Relaxed structures from a DFT study of SiH4 adsorbed on Si-terminated tetragonal WSi2(112)

They can include metastable forms and reference structures, such as a clean host or a free molecule. Learned potentials proposed many of the starting structures, and made any amorphous part.

A slab (H4Si61W24), relaxed in rev-vdW-DF2 with the first 48 atoms held:
89
Lattice="12.8777 0 0 -3.2607 9.6582 0 0 0 25" pbc="T T F"
Si 3.079 3.092 6
Si 9.518 3.092 6
Si -0.154 6.311 6
Si 6.285 6.311 6
Si 3.051 9.531 6
Si 9.49 9.531 6
Si 5.51 2.3 6.67
Si 11.949 2.3 6.67
Si 2.276 5.519 6.67
Si 8.715 5.519 6.67
Si -0.957 8.739 6.67
Si 5.482 8.739 6.67
W 1.479 1.485 7.322
W 7.918 1.485 7.322
W 4.685 4.705 7.322
W 11.124 4.705 7.322
W 1.451 7.924 7.322
W 7.89 7.924 7.322
Si 3.887 0.671 7.973
Si 10.326 0.671 7.973
Si 0.654 3.89 7.973
Si 7.093 3.89 7.973
Si 3.86 7.109 7.973
Si 10.299 7.109 7.973
Si 3.085 3.098 8.643
Si 9.524 3.098 8.643
Si -0.148 6.317 8.643
Si 6.29 6.317 8.643
Si 3.057 9.537 8.643
Si 9.496 9.537 8.643
W 5.493 2.283 9.294
W 11.932 2.283 9.294
W 2.26 5.503 9.294
W 8.699 5.503 9.294
W -0.973 8.722 9.294
W 5.465 8.722 9.294
Si 1.462 1.468 9.946
Si 7.901 1.468 9.946
Si 4.668 4.688 9.946
Si 11.107 4.688 9.946
Si 1.435 7.907 9.946
Si 7.874 7.907 9.946
Si 3.893 0.676 10.616
Si 10.332 0.676 10.616
Si 0.66 3.896 10.616
Si 7.099 3.896 10.616
Si 3.866 7.115 10.616
Si 10.304 7.115 10.616
W 3.077 3.089 11.271
W 9.516 3.09 11.271
W -0.156 6.31 11.27
W 6.282 6.309 11.27
W 3.05 9.528 11.27
W 9.489 9.528 11.27
Si 5.504 2.299 11.882
Si 11.942 2.301 11.877
Si 2.272 5.518 11.882
Si 8.71 5.518 11.882
Si -0.962 8.737 11.883
Si 5.477 8.738 11.881
Si 1.467 1.454 12.76
Si 7.904 1.456 12.764
Si 4.67 4.675 12.765
Si 11.109 4.676 12.768
Si 1.438 7.896 12.76
Si 7.875 7.894 12.762
W 3.917 0.703 13.178
W 10.357 0.704 13.178
W 0.685 3.923 13.174
W 7.123 3.923 13.177
W 3.889 7.142 13.178
W 10.329 7.143 13.174
Si 3.086 3.054 13.887
Si 9.526 3.053 13.889
Si -0.146 6.271 13.885
Si 6.293 6.272 13.886
Si 3.06 9.492 13.886
Si 9.499 9.486 13.887
Si -0.722 2.208 14.373
Si 5.701 2.221 14.387
Si 2.464 5.442 14.39
Si 8.908 5.442 14.389
Si -0.76 8.652 14.391
Si 5.675 8.66 14.386
H -1.297 5.428 16.494
H 11.19 3.166 17.302
H 0.529 4.159 17.495
Si -0.936 4.431 17.546
H -1.302 4.973 18.886

A slab (H4Si61W24), relaxed in rev-vdW-DF2 with the first 48 atoms held:
89
Lattice="12.8777 0 0 -3.2607 9.6582 0 0 0 25" pbc="T T F"
Si 3.079 3.092 6
Si 9.518 3.092 6
Si -0.154 6.311 6
Si 6.285 6.311 6
Si 3.051 9.531 6
Si 9.49 9.531 6
Si 5.51 2.3 6.67
Si 11.949 2.3 6.67
Si 2.276 5.519 6.67
Si 8.715 5.519 6.67
Si -0.957 8.739 6.67
Si 5.482 8.739 6.67
W 1.479 1.485 7.322
W 7.918 1.485 7.322
W 4.685 4.705 7.322
W 11.124 4.705 7.322
W 1.451 7.924 7.322
W 7.89 7.924 7.322
Si 3.887 0.671 7.973
Si 10.326 0.671 7.973
Si 0.654 3.89 7.973
Si 7.093 3.89 7.973
Si 3.86 7.109 7.973
Si 10.299 7.109 7.973
Si 3.085 3.098 8.643
Si 9.524 3.098 8.643
Si -0.148 6.317 8.643
Si 6.29 6.317 8.643
Si 3.057 9.537 8.643
Si 9.496 9.537 8.643
W 5.493 2.283 9.294
W 11.932 2.283 9.294
W 2.26 5.503 9.294
W 8.699 5.503 9.294
W -0.973 8.722 9.294
W 5.465 8.722 9.294
Si 1.462 1.468 9.946
Si 7.901 1.468 9.946
Si 4.668 4.688 9.946
Si 11.107 4.688 9.946
Si 1.435 7.907 9.946
Si 7.874 7.907 9.946
Si 3.893 0.676 10.616
Si 10.332 0.676 10.616
Si 0.66 3.896 10.616
Si 7.099 3.896 10.616
Si 3.866 7.115 10.616
Si 10.304 7.115 10.616
W 3.077 3.09 11.27
W 9.516 3.09 11.271
W -0.157 6.309 11.269
W 6.283 6.309 11.27
W 3.05 9.528 11.268
W 9.488 9.529 11.27
Si 5.505 2.298 11.883
Si 11.944 2.299 11.882
Si 2.27 5.52 11.878
Si 8.71 5.519 11.881
Si -0.961 8.738 11.88
Si 5.478 8.737 11.882
Si 1.464 1.456 12.762
Si 7.905 1.457 12.76
Si 4.672 4.674 12.761
Si 11.109 4.676 12.765
Si 1.436 7.893 12.769
Si 7.875 7.895 12.766
W 3.918 0.703 13.176
W 10.356 0.704 13.177
W 0.685 3.923 13.178
W 7.123 3.923 13.178
W 3.89 7.143 13.177
W 10.329 7.143 13.177
Si 3.089 3.047 13.886
Si 9.526 3.054 13.886
Si -0.145 6.273 13.884
Si 6.292 6.274 13.886
Si 3.06 9.491 13.882
Si 9.498 9.493 13.886
Si -0.739 2.222 14.388
Si 5.711 2.213 14.391
Si 2.485 5.426 14.377
Si 8.905 5.442 14.387
Si -0.767 8.661 14.384
Si 5.668 8.664 14.391
H 1.098 7.285 16.814
H 2.649 9.162 16.797
Si 2.194 7.965 17.565
H 3.339 7.027 17.741
H 1.685 8.399 18.897

A slab (H4Si61W24), relaxed in rev-vdW-DF2 with the first 48 atoms held:
89
Lattice="12.8777 0 0 -3.2607 9.6582 0 0 0 25" pbc="T T F"
Si 3.079 3.092 6
Si 9.518 3.092 6
Si -0.154 6.311 6
Si 6.285 6.311 6
Si 3.051 9.531 6
Si 9.49 9.531 6
Si 5.51 2.3 6.67
Si 11.949 2.3 6.67
Si 2.276 5.519 6.67
Si 8.715 5.519 6.67
Si -0.957 8.739 6.67
Si 5.482 8.739 6.67
W 1.479 1.485 7.322
W 7.918 1.485 7.322
W 4.685 4.705 7.322
W 11.124 4.705 7.322
W 1.451 7.924 7.322
W 7.89 7.924 7.322
Si 3.887 0.671 7.973
Si 10.326 0.671 7.973
Si 0.654 3.89 7.973
Si 7.093 3.89 7.973
Si 3.86 7.109 7.973
Si 10.299 7.109 7.973
Si 3.085 3.098 8.643
Si 9.524 3.098 8.643
Si -0.148 6.317 8.643
Si 6.29 6.317 8.643
Si 3.057 9.537 8.643
Si 9.496 9.537 8.643
W 5.493 2.283 9.294
W 11.932 2.283 9.294
W 2.26 5.503 9.294
W 8.699 5.503 9.294
W -0.973 8.722 9.294
W 5.465 8.722 9.294
Si 1.462 1.468 9.946
Si 7.901 1.468 9.946
Si 4.668 4.688 9.946
Si 11.107 4.688 9.946
Si 1.435 7.907 9.946
Si 7.874 7.907 9.946
Si 3.893 0.676 10.616
Si 10.332 0.676 10.616
Si 0.66 3.896 10.616
Si 7.099 3.896 10.616
Si 3.866 7.115 10.616
Si 10.304 7.115 10.616
W 3.077 3.09 11.27
W 9.515 3.089 11.269
W -0.156 6.309 11.269
W 6.283 6.309 11.27
W 3.05 9.529 11.271
W 9.489 9.528 11.27
Si 5.504 2.3 11.881
Si 11.942 2.301 11.877
Si 2.272 5.518 11.882
Si 8.711 5.518 11.881
Si -0.962 8.737 11.883
Si 5.477 8.738 11.881
Si 1.467 1.454 12.761
Si 7.904 1.456 12.764
Si 4.669 4.675 12.766
Si 11.108 4.674 12.769
Si 1.439 7.896 12.76
Si 7.875 7.894 12.762
W 3.917 0.704 13.178
W 10.357 0.704 13.178
W 0.684 3.924 13.176
W 7.123 3.924 13.177
W 3.889 7.143 13.177
W 10.329 7.142 13.176
Si 3.087 3.055 13.887
Si 9.527 3.053 13.884
Si -0.146 6.271 13.883
Si 6.293 6.273 13.886
Si 3.06 9.492 13.886
Si 9.501 9.486 13.886
Si -0.72 2.206 14.376
Si 5.699 2.222 14.387
Si 2.462 5.445 14.392
Si 8.907 5.44 14.386
Si -0.755 8.651 14.391
Si 5.672 8.661 14.387
H -0.684 5.837 16.736
H 10.739 3.892 16.898
Si -1.043 4.651 17.57
H 0.153 3.775 17.724
H -1.509 5.112 18.908

A slab (H4Si61W24), relaxed in rev-vdW-DF2 with the first 48 atoms held:
89
Lattice="12.8777 0 0 -3.2607 9.6582 0 0 0 25" pbc="T T F"
Si 3.079 3.092 6
Si 9.518 3.092 6
Si -0.154 6.311 6
Si 6.285 6.311 6
Si 3.051 9.531 6
Si 9.49 9.531 6
Si 5.51 2.3 6.67
Si 11.949 2.3 6.67
Si 2.276 5.519 6.67
Si 8.715 5.519 6.67
Si -0.957 8.739 6.67
Si 5.482 8.739 6.67
W 1.479 1.485 7.322
W 7.918 1.485 7.322
W 4.685 4.705 7.322
W 11.124 4.705 7.322
W 1.451 7.924 7.322
W 7.89 7.924 7.322
Si 3.887 0.671 7.973
Si 10.326 0.671 7.973
Si 0.654 3.89 7.973
Si 7.093 3.89 7.973
Si 3.86 7.109 7.973
Si 10.299 7.109 7.973
Si 3.085 3.098 8.643
Si 9.524 3.098 8.643
Si -0.148 6.317 8.643
Si 6.29 6.317 8.643
Si 3.057 9.537 8.643
Si 9.496 9.537 8.643
W 5.493 2.283 9.294
W 11.932 2.283 9.294
W 2.26 5.503 9.294
W 8.699 5.503 9.294
W -0.973 8.722 9.294
W 5.465 8.722 9.294
Si 1.462 1.468 9.946
Si 7.901 1.468 9.946
Si 4.668 4.688 9.946
Si 11.107 4.688 9.946
Si 1.435 7.907 9.946
Si 7.874 7.907 9.946
Si 3.893 0.676 10.616
Si 10.332 0.676 10.616
Si 0.66 3.896 10.616
Si 7.099 3.896 10.616
Si 3.866 7.115 10.616
Si 10.304 7.115 10.616
W 3.077 3.09 11.27
W 9.516 3.09 11.27
W -0.157 6.309 11.27
W 6.283 6.309 11.27
W 3.05 9.529 11.269
W 9.488 9.529 11.27
Si 5.505 2.298 11.883
Si 11.943 2.299 11.881
Si 2.27 5.52 11.877
Si 8.71 5.519 11.881
Si -0.961 8.738 11.882
Si 5.478 8.737 11.882
Si 1.464 1.456 12.762
Si 7.905 1.457 12.76
Si 4.672 4.674 12.761
Si 11.109 4.676 12.764
Si 1.437 7.895 12.768
Si 7.875 7.895 12.766
W 3.918 0.704 13.175
W 10.356 0.703 13.178
W 0.685 3.924 13.178
W 7.122 3.923 13.178
W 3.89 7.143 13.175
W 10.329 7.143 13.177
Si 3.088 3.048 13.886
Si 9.526 3.053 13.886
Si -0.146 6.272 13.887
Si 6.292 6.275 13.886
Si 3.06 9.491 13.884
Si 9.499 9.492 13.886
Si -0.739 2.222 14.387
Si 5.706 2.214 14.391
Si 2.483 5.428 14.376
Si 8.906 5.442 14.387
Si -0.765 8.661 14.39
Si 5.666 8.664 14.392
H 2.098 8.771 16.53
H 1.173 6.606 17.145
H 3.501 7.124 17.648
Si 2.123 7.683 17.551
H 1.708 8.235 18.872

A slab (H4Si61W24), relaxed in rev-vdW-DF2 with the first 48 atoms held:
89
Lattice="12.8777 0 0 -3.2607 9.6582 0 0 0 25" pbc="T T F"
Si 3.079 3.092 6
Si 9.518 3.092 6
Si -0.154 6.311 6
Si 6.285 6.311 6
Si 3.051 9.531 6
Si 9.49 9.531 6
Si 5.51 2.3 6.67
Si 11.949 2.3 6.67
Si 2.276 5.519 6.67
Si 8.715 5.519 6.67
Si -0.957 8.739 6.67
Si 5.482 8.739 6.67
W 1.479 1.485 7.322
W 7.918 1.485 7.322
W 4.685 4.705 7.322
W 11.124 4.705 7.322
W 1.451 7.924 7.322
W 7.89 7.924 7.322
Si 3.887 0.671 7.973
Si 10.326 0.671 7.973
Si 0.654 3.89 7.973
Si 7.093 3.89 7.973
Si 3.86 7.109 7.973
Si 10.299 7.109 7.973
Si 3.085 3.098 8.643
Si 9.524 3.098 8.643
Si -0.148 6.317 8.643
Si 6.29 6.317 8.643
Si 3.057 9.537 8.643
Si 9.496 9.537 8.643
W 5.493 2.283 9.294
W 11.932 2.283 9.294
W 2.26 5.503 9.294
W 8.699 5.503 9.294
W -0.973 8.722 9.294
W 5.465 8.722 9.294
Si 1.462 1.468 9.946
Si 7.901 1.468 9.946
Si 4.668 4.688 9.946
Si 11.107 4.688 9.946
Si 1.435 7.907 9.946
Si 7.874 7.907 9.946
Si 3.893 0.676 10.616
Si 10.332 0.676 10.616
Si 0.66 3.896 10.616
Si 7.099 3.896 10.616
Si 3.866 7.115 10.616
Si 10.304 7.115 10.616
W 3.077 3.09 11.271
W 9.515 3.09 11.269
W -0.156 6.31 11.269
W 6.282 6.309 11.27
W 3.049 9.529 11.271
W 9.489 9.529 11.27
Si 5.504 2.299 11.881
Si 11.942 2.301 11.878
Si 2.272 5.518 11.883
Si 8.711 5.518 11.882
Si -0.962 8.737 11.883
Si 5.477 8.738 11.881
Si 1.466 1.455 12.761
Si 7.903 1.456 12.764
Si 4.669 4.675 12.766
Si 11.108 4.675 12.769
Si 1.438 7.896 12.759
Si 7.875 7.895 12.762
W 3.917 0.703 13.178
W 10.357 0.705 13.178
W 0.684 3.924 13.175
W 7.123 3.923 13.177
W 3.889 7.142 13.177
W 10.329 7.143 13.175
Si 3.086 3.055 13.887
Si 9.526 3.054 13.885
Si -0.146 6.272 13.884
Si 6.293 6.273 13.886
Si 3.06 9.493 13.886
Si 9.5 9.487 13.886
Si -0.724 2.209 14.377
Si 5.698 2.223 14.387
Si 2.461 5.445 14.392
Si 8.904 5.443 14.389
Si -0.76 8.652 14.392
Si 5.671 8.662 14.387
H -1.1 5.612 16.582
H 10.648 3.516 17.078
Si -1.211 4.493 17.563
H 0.11 3.816 17.691
H -1.635 5.033 18.887
